Relaxed structures from a DFT study of interstitial H in amorphous In-Ga-Zn oxide (In:Ga:Zn = 4:2:3)

They can include metastable forms and reference structures, such as a clean host or a free molecule. Learned potentials proposed many of the starting structures, and made any amorphous part.

A periodic cell (Ga16HIn32O96Zn24, charge -1), relaxed in r2SCAN:
169
Lattice="12.9333 0 0 0 12.9333 0 0 0 12.9333" pbc="T T T"
In 5.155 7.72 0.009
O 10.535 9.811 0.004
Zn 3.536 1.956 0.201
Zn 2.881 4.781 0.275
Zn 9.896 1.228 0.549
Ga 11.343 8.222 0.499
O 1.988 0.731 0.576
O 5.219 0.947 0.606
O 0.199 8.695 0.676
Zn 8.804 10.596 0.675
Ga 6.936 1.571 0.808
O 1.351 5.807 0.77
O 7.039 3.346 1.04
In 11.644 11.487 1.01
O 9.684 12.327 1.246
O 8.834 5.669 1.28
Zn 1.853 7.575 1.415
O 6.577 8.338 1.375
In 3.485 10.302 1.371
O 3.644 3.459 1.543
Zn 5.428 4.339 1.453
O 3.668 8.221 1.526
O 0.137 2.556 1.562
O 11.718 4.977 1.799
O 9.802 2.563 2.023
O 10.566 7.751 2.093
Ga 11.527 3.163 2.24
Zn 7.505 6.891 2.221
Zn 1.061 0.917 2.287
O 5.262 10.938 2.276
Zn 5.28 12.884 2.276
O 7.232 0.673 2.433
Ga 10.309 5.991 2.387
O 12.574 12.639 2.443
Zn 0.57 5.392 2.528
O 8.224 10.498 2.507
In 8.118 3.908 2.739
Ga 6.605 9.563 2.732
O 6.531 5.365 2.802
Zn 0.207 9.123 2.833
O 11.339 10.247 2.769
O 2.019 10.151 2.889
Ga 8.455 12.328 2.932
O 0.907 7.258 3.161
In 3.272 3.296 3.611
O 5.388 3.129 3.728
O 3.802 6.289 3.704
O 7.934 8.106 3.701
Zn 4.074 8.169 3.665
In 9.804 9.041 3.662
O 1.958 1.668 3.816
O 9.608 5.232 3.916
O 11.678 2.774 4.026
O 1.381 4.425 3.965
O 9.885 12.788 4.02
O 4.785 0.244 4.147
In 12.011 11.752 4.239
O 5.622 9.282 4.338
Zn 6.314 1.591 4.436
In 9.964 1.858 4.546
O 8.09 2.758 4.532
In 5.351 5.121 4.551
Zn 0.499 2.808 4.707
O 7.435 12.08 4.687
O 12.824 9.73 4.767
In 2.015 6.348 4.87
O 10.856 7.555 4.917
In 1.909 10.188 5.034
H 3.729 4.349 5.143
In 5.527 11.339 5.051
O 0.994 12.236 5.202
In 2.865 0.394 5.253
O 2.954 8.338 5.331
Zn 6.905 7.983 5.379
Ga 10.283 5.904 5.542
O 9.456 9.876 5.57
O 3.529 11.34 5.691
O 6.48 6.179 5.845
Ga 12.189 8.426 5.867
In 9.177 11.873 5.933
O 11.271 12.33 6.133
O 3.393 2.173 6.18
O 0.578 7.223 6.186
O 11.554 4.856 6.35
O 6.374 1.765 6.476
O 0.163 1.997 6.519
O 9.792 2.073 6.649
Zn 7.989 2.933 6.601
O 2.04 4.903 6.727
Zn 1.765 2.954 7.112
O 9.336 6.547 7.076
O 7.177 8.773 7.15
In 0.116 12.792 7.105
Ga 4.838 2.507 7.274
Zn 2.75 8.313 7.278
In 9.411 8.713 7.316
O 1.575 9.977 7.31
O 5.61 11.425 7.291
O 11.527 9.09 7.439
In 11.504 3.058 7.526
O 2.195 0.137 7.622
O 4.834 4.33 7.559
Zn 6.478 5.52 7.628
In 0.213 5.789 7.606
Zn 6.557 0.168 7.714
O 8.392 12.482 7.717
In 3.253 11.249 7.845
O 7.651 4.04 8.118
Ga 5.934 9.749 8.053
Ga 3.265 5.045 8.199
Zn 9.572 0.895 8.322
O 4.113 9.361 8.342
O 2.36 6.823 8.411
O 4.97 1.197 8.661
O 0.154 3.975 8.655
Ga 9.995 5.796 8.675
O 11.647 6.599 8.825
In 0.083 9.727 8.793
O 2.659 3.071 8.852
O 10.185 3.989 8.928
O 12.633 11.772 8.895
O 11.223 1.489 9.16
O 6.009 6.46 9.218
O 9.001 9.058 9.314
In 2.78 1.066 9.408
O 8.192 1.572 9.686
Ga 7.936 3.441 9.838
O 6.245 9.598 9.87
In 7.418 7.784 9.962
O 3.087 11.658 9.958
O 3.321 5.268 10.113
O 9.015 6.391 10.117
O 1.613 8.951 10.238
In 1.395 4.128 10.337
Ga 2.366 7.089 10.286
Zn 12.024 7.234 10.549
In 11.956 12.882 10.53
O 11.915 9.212 10.578
O 9.917 12.134 10.622
O 0.966 0.946 10.715
In 5.641 1.401 10.668
In 10.833 3.025 10.692
O 6.209 3.424 10.668
In 3.636 9.735 10.676
In 9.974 10.039 10.824
O 6.648 12.453 10.753
Ga 8.397 0.173 10.93
In 5.317 5.377 10.873
O 0.824 6.23 10.88
O 3.848 7.718 11.237
O 3.723 1.048 11.293
O 9.002 3.831 11.361
Ga 6.457 10.696 11.353
O 12.485 3.877 11.602
O 6.925 6.802 11.842
In 2.079 12.403 11.84
Zn 0.586 9.693 11.898
O 8.11 10.232 11.916
O 11.321 1.415 12.107
O 2.213 3.325 12.084
In 8.865 5.778 12.119
O 12.798 11.632 12.146
O 11.088 6.747 12.301
O 5.059 10.01 12.309
O 8.198 1.078 12.505
In 0.486 2.136 12.526
O 2.417 10.484 12.528
Zn 12.707 5.531 12.616
O 4.688 5.546 12.911

A periodic cell (Ga16HIn32O96Zn24, charge -1), relaxed in HSE06:
169
Lattice="12.9333 0 0 0 12.9333 0 0 0 12.9333" pbc="T T T"
O 10.537 9.812 0.003
Zn 3.531 1.953 0.208
Zn 2.884 4.779 0.258
Zn 9.897 1.23 0.544
Ga 11.34 8.226 0.508
O 1.977 0.745 0.566
O 5.219 0.956 0.611
O 0.192 8.712 0.688
Zn 8.82 10.627 0.673
Ga 6.937 1.56 0.813
O 1.347 5.795 0.766
In 11.649 11.47 1.03
O 7.042 3.33 1.06
O 8.833 5.678 1.265
O 9.717 12.333 1.263
Zn 5.435 4.34 1.44
Zn 1.842 7.565 1.401
O 6.542 8.32 1.38
In 3.463 10.281 1.377
O 0.085 2.514 1.54
O 3.645 3.473 1.54
O 3.655 8.215 1.486
O 11.712 4.969 1.824
O 9.79 2.581 2.01
O 10.563 7.746 2.096
Ga 11.51 3.162 2.246
Zn 7.496 6.892 2.225
O 5.244 10.928 2.21
Zn 1.048 0.917 2.28
Zn 5.293 12.864 2.271
O 7.231 0.654 2.43
Ga 10.3 5.988 2.377
Zn 0.564 5.401 2.529
O 8.202 10.507 2.488
O 12.627 12.565 2.46
In 8.12 3.904 2.742
Ga 6.587 9.575 2.705
O 6.537 5.353 2.806
O 11.331 10.234 2.796
Zn 0.224 9.117 2.858
O 2.062 10.114 2.931
Ga 8.448 12.319 2.953
O 0.92 7.255 3.161
In 3.259 3.306 3.597
O 5.365 3.136 3.736
O 3.797 6.312 3.727
O 7.932 8.118 3.695
Zn 4.04 8.197 3.675
In 9.803 9.026 3.673
O 1.968 1.669 3.809
O 9.604 5.244 3.914
O 11.669 2.738 4.018
O 1.377 4.427 3.965
O 9.874 12.796 4.033
O 4.793 0.22 4.151
O 5.613 9.31 4.314
In 12.027 11.733 4.252
Zn 6.291 1.607 4.443
O 8.096 2.755 4.525
In 5.338 5.128 4.535
In 9.957 1.853 4.562
Zn 0.491 2.804 4.7
O 7.443 12.045 4.694
O 12.847 9.731 4.784
In 2.016 6.35 4.874
O 10.865 7.557 4.92
H 3.715 4.345 5.133
In 1.921 10.195 5.069
In 5.534 11.338 5.077
In 2.873 0.394 5.242
O 1.011 12.237 5.219
Zn 6.894 7.986 5.369
O 2.947 8.346 5.358
Ga 10.291 5.909 5.539
O 9.483 9.869 5.58
O 3.535 11.355 5.72
O 6.439 6.185 5.842
Ga 12.197 8.424 5.871
In 9.191 11.857 5.927
O 11.286 12.321 6.121
O 3.385 2.147 6.197
O 0.568 7.201 6.172
O 11.55 4.851 6.346
O 6.366 1.771 6.481
O 0.163 2.004 6.523
Zn 7.991 2.922 6.609
O 9.804 2.086 6.65
O 2.04 4.908 6.735
Zn 1.769 2.956 7.125
O 9.356 6.554 7.079
O 7.188 8.791 7.129
In 0.118 12.805 7.102
Ga 4.826 2.497 7.282
Zn 2.778 8.334 7.304
In 9.422 8.711 7.321
O 1.584 9.983 7.336
O 5.63 11.425 7.287
O 11.541 9.082 7.442
In 11.512 3.065 7.532
O 4.821 4.315 7.571
Zn 6.467 5.501 7.621
In 0.205 5.782 7.591
O 2.18 0.133 7.657
Zn 6.569 0.168 7.704
O 8.411 12.496 7.689
In 3.247 11.262 7.866
O 7.656 4.034 8.126
Ga 5.953 9.756 8.052
Ga 3.261 5.05 8.198
Zn 9.584 0.902 8.323
O 2.381 6.83 8.41
O 4.131 9.397 8.369
O 0.167 3.984 8.643
O 4.964 1.192 8.664
Ga 10.008 5.799 8.68
O 11.662 6.591 8.822
In 0.073 9.753 8.795
O 2.648 3.063 8.869
O 10.208 3.998 8.925
O 12.618 11.79 8.887
O 11.233 1.5 9.163
O 6.036 6.441 9.228
O 9.032 9.033 9.318
In 2.761 1.071 9.421
O 8.207 1.569 9.689
Ga 7.92 3.426 9.841
O 6.325 9.59 9.842
In 7.438 7.767 9.959
O 3.07 11.656 9.975
O 3.325 5.266 10.105
O 9.04 6.394 10.129
O 1.594 8.959 10.245
In 1.392 4.137 10.329
Ga 2.364 7.093 10.276
Zn 12.022 7.252 10.541
In 11.951 12.889 10.531
O 11.904 9.232 10.568
O 9.916 12.138 10.606
O 0.959 0.936 10.727
In 5.62 1.39 10.658
In 10.827 3.027 10.684
O 6.199 3.403 10.672
In 3.597 9.743 10.694
O 6.641 12.463 10.746
In 9.969 10.052 10.821
Ga 8.393 0.17 10.931
In 5.317 5.363 10.858
O 0.83 6.229 10.868
O 3.828 7.729 11.23
O 3.715 1.049 11.288
O 8.998 3.838 11.342
Ga 6.464 10.692 11.321
O 12.48 3.874 11.583
O 6.933 6.803 11.831
In 2.069 12.414 11.849
Zn 0.567 9.711 11.903
O 8.122 10.292 11.91
O 11.313 1.426 12.087
O 2.194 3.329 12.072
In 8.849 5.77 12.114
O 12.784 11.642 12.158
O 11.111 6.759 12.306
O 5.068 9.989 12.251
O 8.194 1.058 12.513
In 0.477 2.145 12.512
O 2.418 10.511 12.545
Zn 12.716 5.534 12.591
O 4.698 5.546 12.884
In 5.149 7.723 12.918

A periodic cell (Ga16HIn32O96Zn24, charge -1), relaxed in r2SCAN:
169
Lattice="12.9333 0 0 0 12.9333 0 0 0 12.9333" pbc="T T T"
O 4.66 5.573 0.003
In 5.129 7.731 0.001
Zn 3.501 1.953 0.226
Zn 2.884 4.749 0.327
O 5.282 1.024 0.39
Zn 9.933 1.177 0.53
Ga 11.367 8.186 0.471
O 1.985 0.695 0.602
O 0.222 8.662 0.628
Zn 8.833 10.525 0.618
Ga 7.013 1.59 0.733
O 1.349 5.775 0.787
In 11.662 11.461 0.979
O 7.02 3.34 1.083
O 9.685 12.26 1.187
O 8.841 5.696 1.289
Zn 5.457 4.414 1.444
Zn 1.795 7.568 1.405
O 6.513 8.319 1.421
In 3.325 10.272 1.39
O 0.161 2.58 1.547
O 3.733 3.445 1.597
O 3.639 8.18 1.62
O 11.71 4.944 1.761
O 9.812 2.551 1.944
O 10.633 7.74 2.092
O 5.116 11.067 2.071
Zn 5.292 0.059 2.198
O 7.224 0.548 2.248
Ga 11.527 3.124 2.23
Zn 1.072 0.953 2.322
Zn 7.511 6.923 2.272
Ga 10.331 5.988 2.378
O 8.153 10.434 2.429
O 12.562 12.671 2.392
Zn 0.524 5.383 2.526
Ga 6.405 9.76 2.522
In 8.185 3.917 2.703
O 6.557 5.339 2.803
O 1.857 10.206 2.84
O 11.314 10.248 2.757
Zn 0.11 9.101 2.862
Ga 8.445 12.278 2.882
O 0.843 7.257 3.159
In 3.215 3.604 3.636
In 9.776 9.015 3.648
Zn 4.104 7.938 3.651
O 2.005 1.797 3.795
O 3.656 5.934 3.816
O 9.719 5.16 3.91
O 8.08 7.859 3.852
O 11.644 2.672 4.004
O 1.275 4.448 4.022
O 9.874 12.767 3.963
O 4.845 0.403 4.097
O 5.585 9.406 4.169
In 11.998 11.796 4.196
O 7.983 2.627 4.351
O 5.122 3.525 4.359
In 9.88 1.835 4.542
Zn 6.134 1.873 4.573
O 7.472 11.998 4.615
Zn 0.46 2.772 4.711
In 5.633 5.537 4.717
O 12.815 9.786 4.782
In 1.887 6.39 4.898
O 10.931 7.559 4.908
In 1.919 10.237 4.971
In 5.552 11.435 5.033
O 1.002 12.295 5.138
In 2.872 0.494 5.213
Zn 6.678 8.017 5.211
O 2.951 8.335 5.218
Ga 10.432 5.886 5.495
O 9.502 9.881 5.547
O 3.543 11.42 5.599
Ga 12.179 8.499 5.894
In 9.178 11.867 5.905
O 7.326 4.95 6.073
O 11.258 12.412 6.09
O 3.373 2.221 6.237
H 8.032 5.62 6.164
O 11.701 4.851 6.296
O 0.594 7.323 6.274
O 0.177 1.99 6.521
O 6.374 1.832 6.582
O 9.738 2.211 6.621
Zn 7.944 3.092 6.68
O 2.098 4.932 6.677
O 9.383 6.481 7.023
O 7.116 8.692 7.001
In 0.124 12.787 7.066
Zn 1.749 2.993 7.163
Zn 2.722 8.308 7.2
In 9.36 8.671 7.237
O 1.587 9.991 7.238
O 5.624 11.423 7.266
Ga 4.802 2.515 7.366
In 11.541 3.065 7.499
O 4.825 4.368 7.527
O 11.479 9.13 7.452
O 2.205 0.117 7.58
In 0.252 5.806 7.63
O 8.387 12.521 7.67
Zn 6.549 0.197 7.774
In 3.281 11.242 7.78
Zn 6.512 5.295 7.883
Ga 5.928 9.698 7.965
Ga 3.28 5.104 8.175
O 4.11 9.328 8.238
Zn 9.538 0.978 8.252
O 2.37 6.832 8.398
O 7.693 3.921 8.472
O 0.278 3.957 8.599
Ga 10.013 5.798 8.693
O 4.995 1.186 8.766
O 11.661 6.631 8.793
In 0.098 9.717 8.754
O 2.74 3.034 8.871
O 10.358 4.036 8.929
O 12.655 11.758 8.855
O 11.224 1.471 9.112
O 8.94 9.039 9.229
O 5.965 6.452 9.251
In 2.767 1.012 9.379
O 8.27 1.496 9.732
O 6.219 9.554 9.792
O 3.092 11.609 9.896
In 7.407 7.761 9.991
Ga 7.838 3.268 10.135
O 3.332 5.261 10.099
O 9.054 6.426 10.133
O 1.61 8.93 10.186
In 1.455 4.078 10.341
Ga 2.356 7.076 10.278
Zn 12.05 7.197 10.54
O 11.926 9.172 10.541
In 11.944 12.851 10.485
In 3.644 9.712 10.626
O 9.938 12.037 10.642
O 0.936 0.927 10.692
In 10.843 2.985 10.668
In 9.98 9.945 10.762
O 6.676 12.369 10.804
Ga 8.431 0.092 10.923
In 5.537 1.241 10.885
O 6.12 3.294 10.914
In 5.307 5.325 10.921
O 0.834 6.191 10.873
O 3.813 7.707 11.244
O 3.578 0.946 11.309
Ga 6.486 10.595 11.311
O 9.058 3.812 11.445
O 12.524 3.828 11.562
Zn 0.583 9.664 11.849
In 2.044 12.374 11.832
O 6.919 6.754 11.853
O 8.117 10.04 11.875
O 11.338 1.373 12.079
O 2.242 3.299 12.125
In 8.905 5.786 12.128
O 12.814 11.6 12.113
O 11.105 6.703 12.288
O 5.086 9.914 12.259
O 8.264 1.103 12.439
In 0.485 2.091 12.519
O 2.424 10.44 12.471
Zn 12.716 5.464 12.609
O 10.565 9.768 12.898

A periodic cell (Ga16HIn32O96Zn24, charge -1), relaxed in HSE06:
169
Lattice="12.9333 0 0 0 12.9333 0 0 0 12.9333" pbc="T T T"
Zn 3.493 1.957 0.223
Zn 2.887 4.754 0.308
O 5.281 1.035 0.38
Zn 9.934 1.185 0.517
Ga 11.366 8.193 0.478
O 1.977 0.711 0.599
O 0.218 8.672 0.637
Zn 8.847 10.562 0.616
Ga 7.011 1.579 0.729
O 1.347 5.768 0.787
In 11.665 11.455 1
O 7.021 3.323 1.085
O 9.719 12.274 1.2
O 8.841 5.706 1.271
Zn 5.465 4.414 1.418
Zn 1.789 7.559 1.405
O 6.479 8.311 1.423
In 3.299 10.258 1.416
O 0.116 2.546 1.53
O 3.732 3.462 1.588
O 3.632 8.183 1.607
O 11.706 4.943 1.78
O 9.804 2.575 1.921
O 5.098 11.056 2.015
O 10.637 7.738 2.095
Zn 5.301 0.035 2.191
O 7.222 0.526 2.231
Ga 11.511 3.131 2.233
Zn 1.062 0.957 2.318
Zn 7.498 6.926 2.275
Ga 10.322 5.989 2.366
O 8.129 10.458 2.407
O 12.6 12.617 2.415
Zn 0.516 5.397 2.529
Ga 6.394 9.768 2.505
In 8.185 3.913 2.69
O 6.566 5.322 2.791
O 11.31 10.241 2.783
Zn 0.121 9.105 2.881
O 1.868 10.204 2.875
Ga 8.437 12.277 2.9
O 0.847 7.258 3.162
In 3.2 3.63 3.611
Zn 4.11 7.927 3.664
In 9.788 9.005 3.663
O 2.012 1.805 3.794
O 3.622 5.924 3.799
O 8.082 7.894 3.827
O 9.711 5.177 3.904
O 11.626 2.654 3.997
O 1.266 4.447 4.023
O 9.863 12.78 3.976
O 4.85 0.392 4.097
O 5.581 9.447 4.156
In 12.015 11.783 4.211
O 7.981 2.619 4.321
O 5.083 3.546 4.377
In 9.867 1.838 4.553
Zn 6.112 1.903 4.589
O 7.476 11.982 4.625
Zn 0.447 2.767 4.703
In 5.628 5.555 4.694
O 12.834 9.786 4.8
In 1.887 6.391 4.895
O 10.935 7.562 4.917
In 1.931 10.24 4.997
In 5.556 11.442 5.048
In 2.878 0.494 5.2
Zn 6.666 8.02 5.195
O 2.947 8.333 5.227
O 1.018 12.298 5.158
Ga 10.425 5.891 5.493
O 9.523 9.878 5.56
O 3.547 11.433 5.619
Ga 12.19 8.495 5.9
In 9.19 11.858 5.898
O 7.33 4.934 6.076
O 11.273 12.395 6.082
H 8.028 5.603 6.175
O 3.37 2.174 6.275
O 11.681 4.848 6.3
O 0.587 7.296 6.259
O 0.174 1.997 6.526
O 6.371 1.835 6.592
O 9.745 2.218 6.618
Zn 7.945 3.091 6.705
O 2.097 4.929 6.688
O 9.391 6.487 7.027
O 7.13 8.709 6.984
In 0.127 12.797 7.066
Zn 1.754 2.987 7.178
Zn 2.754 8.318 7.213
In 9.369 8.671 7.242
O 1.597 9.984 7.256
O 5.637 11.425 7.257
Ga 4.797 2.495 7.386
In 11.544 3.069 7.502
O 11.496 9.115 7.458
O 2.186 0.1 7.622
O 4.809 4.339 7.57
In 0.241 5.797 7.615
O 8.407 12.53 7.646
Zn 6.56 0.192 7.769
In 3.275 11.246 7.797
Zn 6.497 5.268 7.876
Ga 5.945 9.705 7.956
Ga 3.271 5.107 8.178
Zn 9.552 0.98 8.253
O 4.129 9.354 8.251
O 2.386 6.838 8.396
O 7.694 3.918 8.491
O 0.277 3.97 8.595
Ga 10.024 5.796 8.692
O 4.992 1.178 8.781
O 11.671 6.618 8.793
In 0.093 9.739 8.756
O 12.639 11.769 8.849
O 2.71 3.015 8.901
O 10.367 4.035 8.925
O 11.237 1.479 9.113
O 8.984 8.999 9.238
O 5.985 6.431 9.26
In 2.753 1.006 9.395
O 8.289 1.493 9.736
O 6.303 9.545 9.756
O 3.08 11.6 9.909
In 7.425 7.739 9.978
Ga 7.837 3.253 10.143
O 3.331 5.26 10.095
O 9.064 6.41 10.136
O 1.592 8.937 10.192
In 1.448 4.087 10.335
Ga 2.351 7.081 10.269
Zn 12.049 7.214 10.532
O 11.918 9.19 10.535
In 11.944 12.855 10.487
O 9.942 12.041 10.625
O 0.931 0.911 10.711
In 10.847 2.988 10.658
In 3.604 9.723 10.655
In 9.98 9.958 10.761
O 6.672 12.377 10.792
Ga 8.43 0.087 10.919
In 5.522 1.23 10.887
O 6.119 3.278 10.914
In 5.308 5.311 10.905
O 0.838 6.193 10.864
O 3.786 7.72 11.248
O 3.572 0.935 11.307
Ga 6.499 10.59 11.269
O 9.065 3.813 11.436
O 12.523 3.827 11.55
O 6.931 6.758 11.84
Zn 0.567 9.679 11.858
O 8.134 10.098 11.867
In 2.036 12.383 11.85
O 11.336 1.384 12.057
O 2.226 3.303 12.115
In 8.899 5.779 12.12
O 12.805 11.608 12.131
O 5.104 9.894 12.197
O 11.117 6.715 12.29
O 8.259 1.083 12.44
In 0.478 2.099 12.509
O 2.429 10.465 12.496
Zn 12.723 5.472 12.59
O 4.67 5.577 12.907
In 5.127 7.739 12.911
O 10.571 9.773 12.902

A periodic cell (Ga16In32O96Zn24), relaxed in r2SCAN:
168
Lattice="12.9333 0 0 0 12.9333 0 0 0 12.9333" pbc="T T T"
In 5.155 7.712 0.013
O 10.563 9.75 0.016
Zn 3.544 1.946 0.134
Zn 2.9 4.746 0.262
O 2.007 0.697 0.527
O 5.217 0.967 0.525
Zn 9.912 1.183 0.519
Ga 11.405 8.174 0.495
O 0.257 8.67 0.677
Zn 8.828 10.535 0.67
Ga 6.945 1.558 0.753
O 1.385 5.77 0.789
O 7.026 3.325 1.05
In 11.645 11.469 0.966
O 9.67 12.276 1.22
O 8.889 5.707 1.3
Zn 5.452 4.37 1.44
Zn 1.858 7.541 1.418
O 6.553 8.304 1.427
In 3.351 10.25 1.369
O 0.203 2.561 1.531
O 3.702 3.442 1.539
O 3.693 8.166 1.667
O 11.774 4.934 1.8
O 9.846 2.565 1.92
O 10.763 7.708 2.149
Zn 5.225 0.023 2.226
Zn 1.075 0.878 2.232
Ga 11.568 3.107 2.21
O 5.108 11.01 2.19
O 7.191 0.602 2.346
Zn 7.515 6.889 2.279
Ga 10.383 5.967 2.415
O 12.541 12.656 2.385
Zn 0.603 5.348 2.549
Ga 6.433 9.734 2.529
O 8.152 10.459 2.482
In 8.224 3.909 2.647
O 6.564 5.317 2.807
Zn 0.178 9.072 2.832
O 1.89 10.205 2.841
O 11.301 10.263 2.765
Ga 8.437 12.308 2.9
O 0.986 7.199 3.202
In 3.22 3.294 3.57
Zn 4.174 8.017 3.721
In 9.875 8.993 3.661
O 1.936 1.642 3.774
O 8.171 7.838 3.803
O 9.711 5.15 3.915
O 11.677 2.674 3.989
O 1.456 4.393 3.997
O 9.858 12.781 4.002
O 4.781 0.303 4.117
O 5.175 3.216 4.053
O 4.003 6.088 4.147
O 5.722 9.329 4.239
In 12.001 11.779 4.188
O 8.026 2.664 4.338
Zn 6.291 1.63 4.442
In 9.914 1.86 4.559
Zn 0.484 2.737 4.692
In 5.709 5.085 4.727
O 12.805 9.713 4.735
O 7.422 12.064 4.654
In 2.029 6.345 4.94
O 10.871 7.558 4.99
In 1.894 10.207 4.981
In 5.509 11.39 5.027
O 0.971 12.245 5.169
In 2.844 0.434 5.257
O 2.979 8.37 5.259
Zn 7.284 8.568 5.293
Ga 10.239 5.893 5.566
O 9.166 9.786 5.573
O 3.518 11.366 5.636
Ga 12.22 8.437 5.892
In 9.154 11.849 5.914
O 7.278 5.122 5.964
O 3.335 2.283 6.098
O 11.242 12.268 6.102
O 11.588 4.881 6.33
O 0.641 7.291 6.255
O 6.375 1.85 6.458
O 0.136 1.975 6.515
Zn 7.898 3.248 6.507
O 9.707 2.241 6.62
O 2.077 4.933 6.673
Zn 1.714 3 7.125
In 0.093 12.772 7.073
Ga 4.806 2.56 7.209
O 9.387 6.557 7.151
Zn 2.709 8.32 7.232
O 7.093 8.634 7.169
O 1.561 9.989 7.259
O 5.624 11.407 7.257
O 4.843 4.429 7.356
In 9.459 8.679 7.363
O 11.518 9.181 7.411
In 11.495 3.079 7.506
O 2.209 0.144 7.554
Zn 6.539 0.222 7.634
In 0.223 5.79 7.598
Zn 6.628 5.428 7.747
O 8.369 12.538 7.663
In 3.249 11.242 7.802
Ga 5.905 9.721 8.034
Ga 3.313 5.086 8.149
Zn 9.438 1.052 8.258
O 4.087 9.349 8.296
O 7.693 3.936 8.369
O 2.406 6.822 8.389
O 4.957 1.216 8.601
O 0.262 3.943 8.579
Ga 10.058 5.833 8.746
O 2.757 3.086 8.794
O 11.712 6.674 8.816
In 0.098 9.726 8.787
O 12.658 11.774 8.873
O 10.353 4.065 8.973
O 11.143 1.487 9.133
O 6.026 6.425 9.223
In 2.777 1.073 9.345
O 8.937 9.112 9.296
O 8.106 1.491 9.743
O 6.187 9.55 9.862
O 3.082 11.615 9.91
Ga 7.852 3.336 10.046
In 7.418 7.77 9.978
O 3.368 5.257 10.075
O 9.108 6.49 10.183
O 1.617 8.922 10.201
In 1.456 4.107 10.306
Ga 2.39 7.071 10.264
In 11.93 12.878 10.486
In 5.624 1.294 10.637
Zn 12.101 7.21 10.574
O 11.93 9.189 10.572
In 3.655 9.707 10.64
O 0.959 0.944 10.653
In 10.846 3.01 10.698
O 9.926 12.065 10.681
O 6.133 3.338 10.836
In 9.986 9.975 10.834
O 6.647 12.363 10.809
Ga 8.397 0.089 10.942
In 5.33 5.343 10.897
O 0.876 6.188 10.883
O 3.692 0.985 11.23
O 3.837 7.702 11.252
O 9.031 3.822 11.422
Ga 6.467 10.607 11.369
O 12.539 3.844 11.563
O 6.927 6.765 11.849
In 2.078 12.382 11.771
Zn 0.597 9.681 11.872
O 8.11 10.085 11.93
O 11.346 1.39 12.087
O 2.262 3.296 12.06
In 8.904 5.791 12.139
O 12.805 11.616 12.106
O 11.152 6.702 12.312
O 5.069 9.922 12.329
O 8.223 1.066 12.48
In 0.51 2.103 12.489
O 2.423 10.453 12.471
Zn 12.743 5.462 12.632
O 4.684 5.562 12.93
